Relaxed structures from a DFT study of an O vacancy holding one H in amorphous In-Ga oxide (In:Ga = 1:2)

They can include metastable forms and reference structures, such as a clean host or a free molecule. Learned potentials proposed many of the starting structures, and made any amorphous part.

A periodic cell (Ga48HIn24O107, charge +1), relaxed in r2SCAN:
180
Lattice="13.0356 0 0 0 13.0356 0 0 0 13.0356" pbc="T T T"
Ga 10.942 0.498 0.147
O 3.889 2.821 0.135
O 1.156 6.459 0.142
O 4.179 11.019 0.12
O 6.482 4.632 0.317
O 6.185 8.903 0.406
O 11.546 2.179 0.516
Ga 0.307 2.918 0.454
O 3.925 5.676 0.724
O 8.813 8.283 0.654
Ga 9.982 9.799 0.773
In 2.545 1.254 0.963
O 3.36 8.538 0.97
Ga 4.82 4.115 1.085
In 5.616 12.248 1.196
In 2.327 10.428 1.26
O 7.247 2.337 1.414
Ga 7.954 4.107 1.398
In 10.352 6.821 1.395
O 0.484 9.36 1.442
O 10.924 12.576 1.707
O 1.455 12.498 1.75
O 0.986 3.962 1.887
Ga 0.912 5.818 1.85
O 8.894 10.697 1.94
O 4.199 0.384 2.081
O 9.083 5.356 2.125
O 10.924 8.742 2.066
In 7.343 9.254 2.121
O 12.204 6.158 2.319
In 4.133 7.091 2.258
O 7.562 13.007 2.471
Ga 9.304 12.362 2.633
O 6.012 10.859 2.729
O 4.742 3.744 2.862
In 12.734 12.787 2.863
O 5.934 6.172 3.011
O 2.277 6.337 3.016
Ga 12.474 9.16 2.966
O 2.265 1.812 3.067
O 12.49 1.787 3.126
Ga 7.646 1.816 3.185
O 2.945 10.678 3.252
O 7.526 3.804 3.435
Ga 0.911 3.021 3.492
O 5.035 8.468 3.538
In 2.788 12.725 3.541
O 9.504 1.545 3.587
O 12.5 10.878 3.722
Ga 4.576 10.164 3.775
O 7.844 8.347 3.912
Ga 8.823 5.172 4.014
Ga 11.111 2.546 4.128
Ga 5.899 4.653 4.139
O 10.024 6.659 4.237
In 3.889 2.487 4.306
In 12.045 6.079 4.438
Ga 6.291 7.389 4.45
O 12.898 8.053 4.389
In 6.814 12.086 4.382
O 12.597 3.917 4.493
O 9.292 12.142 4.481
O 6.635 1.108 4.622
Ga 2.661 5.632 4.693
O 2.217 3.805 4.84
O 10.016 3.957 4.82
O 0.988 12.777 4.812
Ga 9.368 8.205 4.96
O 7.338 5.837 5.178
O 4.325 6.119 5.202
O 3.534 0.642 5.266
Ga 0.327 11.129 5.342
O 5.078 11.073 5.275
O 10.49 9.584 5.432
Ga 9.403 0.727 5.473
O 5.325 3.452 5.481
O 11.158 1.33 5.643
O 1.179 6.128 5.698
O 7.573 10.582 5.653
O 1.515 9.829 5.79
Ga 0.986 8.001 5.96
Ga 9.336 10.935 6.06
O 5.972 8.143 6.205
Ga 1.934 0.682 6.304
O 8.521 2.134 6.359
In 0.513 4.188 6.407
O 11.712 5.573 6.473
O 0.66 1.984 6.617
In 6.449 2.092 6.56
Ga 9.682 3.513 6.611
Ga 6.056 9.996 6.593
O 2.9 8.05 6.677
O 9.048 7.565 6.767
Ga 4.493 7.12 6.899
O 12.36 11.247 6.892
O 9.338 12.574 6.966
Ga 7.449 6.194 7.087
Ga 2.755 9.862 7.21
Ga 12.041 1.514 7.252
Ga 10.302 6.263 7.338
O 12.63 8.185 7.335
Ga 11.466 9.648 7.303
O 2.135 12.063 7.28
O 8.881 4.973 7.373
O 6.193 0.21 7.469
O 5.673 5.744 7.508
O 3.196 1.481 7.622
O 11.137 3.1 7.716
O 4.483 10.494 7.697
In 4.195 12.663 7.731
O 9.738 10.045 7.84
O 7.088 10.168 8.249
O 0.771 4.156 8.45
O 6.416 3.187 8.455
Ga 8.461 8.836 8.474
In 7.969 12.561 8.486
O 3.353 4.383 8.644
O 7.552 7.193 8.748
In 0.551 11.448 8.669
Ga 5.196 4.537 8.812
O 4.659 7.905 8.792
O 12.232 0.603 8.867
O 1.876 9.659 8.874
Ga 2.935 2.594 8.962
O 10.75 6.146 9.113
O 8.703 1.508 9.181
In 11.866 4.326 9.329
O 1.995 7.093 9.327
O 12.102 9.99 9.31
In 0.148 8.072 9.414
Ga 1.812 5.289 9.569
Ga 7.742 2.95 9.744
In 5.538 10.555 9.697
O 4.288 12.382 9.846
Ga 6.055 7.303 9.888
Ga 3.2 8.403 9.852
In 10.438 0.906 10.098
O 9.348 8.585 10.142
O 9.476 12.041 10.132
O 1.473 12.391 10.241
O 4.334 2.471 10.289
O 0.033 5.758 10.317
O 6.866 12.206 10.251
O 5.608 5.5 10.38
O 1.794 2.436 10.482
O 8.316 4.541 10.496
In 9.42 6.511 10.65
In 10.46 10.262 10.612
O 11.128 2.882 10.691
In 0.365 1.008 10.75
O 6.332 8.934 10.789
O 3.802 9.983 10.808
In 5.427 0.737 10.958
O 6.897 2.278 11.292
O 2.617 4.951 11.264
Ga 2.806 11.522 11.282
H 2.888 0.811 11.378
O 3.814 7.635 11.523
O 12.858 8.122 11.507
O 11.789 0.094 11.6
Ga 3.213 3.266 11.551
Ga 6.936 5.1 11.638
O 7.608 6.842 11.646
Ga 8.135 12.096 11.648
O 3.273 0.266 12.085
Ga 12.649 6.229 12.058
Ga 7.591 8.684 12.198
O 8.582 10.392 12.176
O 1.505 10.587 12.326
O 9.209 0.532 12.413
Ga 10.796 3.531 12.448
O 10.744 6.305 12.357
Ga 2.874 6.389 12.448
Ga 4.48 9.159 12.619
O 11.298 10.23 12.562
O 6.664 0.021 12.651
O 12.449 4.367 12.657
Ga 0.014 9.537 12.677
Ga 7.849 1.78 12.813
O 9.047 3.421 12.976

A periodic cell (Ga48HIn24O107, charge +1), relaxed in HSE06:
180
Lattice="13.0356 0 0 0 13.0356 0 0 0 13.0356" pbc="T T T"
O 1.151 6.441 0.146
O 4.141 11.023 0.094
Ga 10.952 0.492 0.153
O 3.863 2.842 0.152
O 6.481 4.611 0.308
Ga 0.302 2.936 0.449
O 6.18 8.939 0.39
O 11.559 2.17 0.515
O 3.934 5.696 0.728
O 8.801 8.291 0.665
Ga 9.989 9.787 0.75
In 2.525 1.264 0.957
O 3.371 8.58 1.021
Ga 4.812 4.126 1.087
In 5.575 12.229 1.176
In 2.304 10.443 1.278
O 7.268 2.318 1.424
Ga 7.954 4.093 1.394
In 10.344 6.822 1.398
O 0.474 9.37 1.439
O 10.937 12.59 1.72
O 1.441 12.516 1.76
O 0.95 3.969 1.894
Ga 0.893 5.82 1.857
O 8.914 10.702 1.915
O 4.179 0.376 2.049
O 10.931 8.741 2.046
O 9.078 5.356 2.112
In 7.368 9.274 2.094
O 12.192 6.171 2.329
In 4.108 7.099 2.271
O 7.581 12.991 2.492
Ga 9.32 12.349 2.643
O 6.01 10.848 2.698
O 4.743 3.748 2.861
In 12.736 12.791 2.879
O 5.907 6.184 3.013
O 2.265 6.331 3.013
Ga 12.467 9.167 2.964
O 2.262 1.837 3.051
Ga 7.661 1.804 3.195
O 12.482 1.778 3.163
O 2.963 10.728 3.241
O 7.524 3.808 3.421
Ga 0.889 3.024 3.493
In 2.787 12.763 3.532
O 9.507 1.553 3.612
O 4.972 8.457 3.583
O 12.521 10.88 3.728
Ga 4.577 10.17 3.759
O 7.831 8.363 3.89
Ga 8.819 5.171 4.002
Ga 5.901 4.655 4.129
Ga 11.104 2.547 4.152
O 10.007 6.667 4.218
In 3.854 2.534 4.311
In 12.024 6.095 4.435
Ga 6.287 7.403 4.43
O 12.891 8.058 4.386
In 6.826 12.07 4.362
O 12.582 3.928 4.498
O 9.33 12.143 4.486
O 6.71 1.077 4.659
Ga 2.638 5.639 4.693
O 2.192 3.816 4.834
O 10.002 3.962 4.823
O 1 12.778 4.815
Ga 9.352 8.206 4.953
O 3.519 0.688 5.244
O 7.332 5.847 5.159
O 4.304 6.086 5.211
Ga 0.357 11.13 5.342
O 5.105 11.071 5.251
O 10.477 9.579 5.432
Ga 9.385 0.733 5.479
O 5.345 3.429 5.459
O 7.581 10.579 5.633
O 11.135 1.35 5.675
O 1.162 6.134 5.693
O 1.534 9.822 5.795
Ga 0.973 8.001 5.958
Ga 9.334 10.939 6.06
O 5.968 8.139 6.192
Ga 1.942 0.691 6.306
O 8.518 2.137 6.39
In 0.482 4.208 6.404
O 11.699 5.608 6.456
O 0.667 1.995 6.618
In 6.449 2.09 6.565
Ga 9.678 3.513 6.612
Ga 6.065 9.993 6.576
O 2.896 8.026 6.673
O 9.049 7.564 6.756
Ga 4.493 7.109 6.872
O 12.39 11.231 6.893
O 9.294 12.572 6.964
Ga 7.446 6.198 7.065
Ga 2.781 9.825 7.205
Ga 12.051 1.543 7.26
Ga 10.285 6.253 7.344
O 12.643 8.198 7.346
Ga 11.472 9.65 7.292
O 2.143 12.076 7.279
O 8.868 4.976 7.353
O 6.172 0.24 7.515
O 5.674 5.751 7.507
O 3.204 1.465 7.638
O 11.149 3.134 7.706
O 4.487 10.499 7.679
O 9.749 10.046 7.829
In 4.188 12.656 7.772
O 7.08 10.141 8.23
O 0.755 4.191 8.434
O 6.408 3.19 8.476
Ga 8.469 8.836 8.457
In 7.966 12.615 8.5
O 3.365 4.362 8.676
O 7.558 7.195 8.722
In 0.593 11.405 8.654
Ga 5.205 4.553 8.816
O 4.645 7.9 8.782
O 12.227 0.638 8.873
O 1.894 9.639 8.861
Ga 2.97 2.574 8.98
O 10.724 6.106 9.116
O 8.716 1.519 9.206
In 11.867 4.323 9.342
O 12.117 9.994 9.31
O 1.994 7.085 9.35
In 0.173 8.09 9.413
Ga 1.803 5.281 9.572
In 5.556 10.538 9.687
Ga 7.734 2.951 9.766
Ga 6.064 7.311 9.833
Ga 3.209 8.387 9.867
O 4.316 12.361 9.866
In 10.453 0.912 10.102
O 9.382 8.576 10.103
O 9.497 12.05 10.143
O 6.888 12.183 10.246
O 1.492 12.345 10.233
O 4.322 2.424 10.33
O 0.025 5.748 10.324
O 5.62 5.533 10.375
O 1.782 2.418 10.465
O 8.298 4.542 10.518
In 10.463 10.259 10.587
In 0.393 0.956 10.717
O 11.094 2.897 10.684
In 9.443 6.521 10.665
O 6.351 8.912 10.76
O 3.82 9.97 10.799
In 5.445 0.709 10.969
O 6.912 2.224 11.296
O 2.611 4.928 11.263
Ga 2.831 11.504 11.319
H 2.908 0.803 11.364
O 12.896 8.125 11.496
O 11.803 0.127 11.601
Ga 3.185 3.236 11.562
Ga 6.936 5.138 11.646
O 3.769 7.647 11.559
Ga 8.15 12.081 11.649
O 7.654 6.849 11.668
O 3.265 0.266 12.084
Ga 12.648 6.235 12.056
Ga 7.58 8.684 12.193
O 8.589 10.37 12.153
O 1.506 10.59 12.343
O 9.211 0.506 12.441
Ga 10.793 3.5 12.447
Ga 2.862 6.355 12.446
O 10.759 6.368 12.367
O 11.298 10.214 12.535
Ga 4.454 9.157 12.639
O 12.419 4.373 12.66
Ga 0.018 9.536 12.671
O 6.659 13.013 12.656
Ga 7.861 1.763 12.824
O 9.052 3.399 12.984
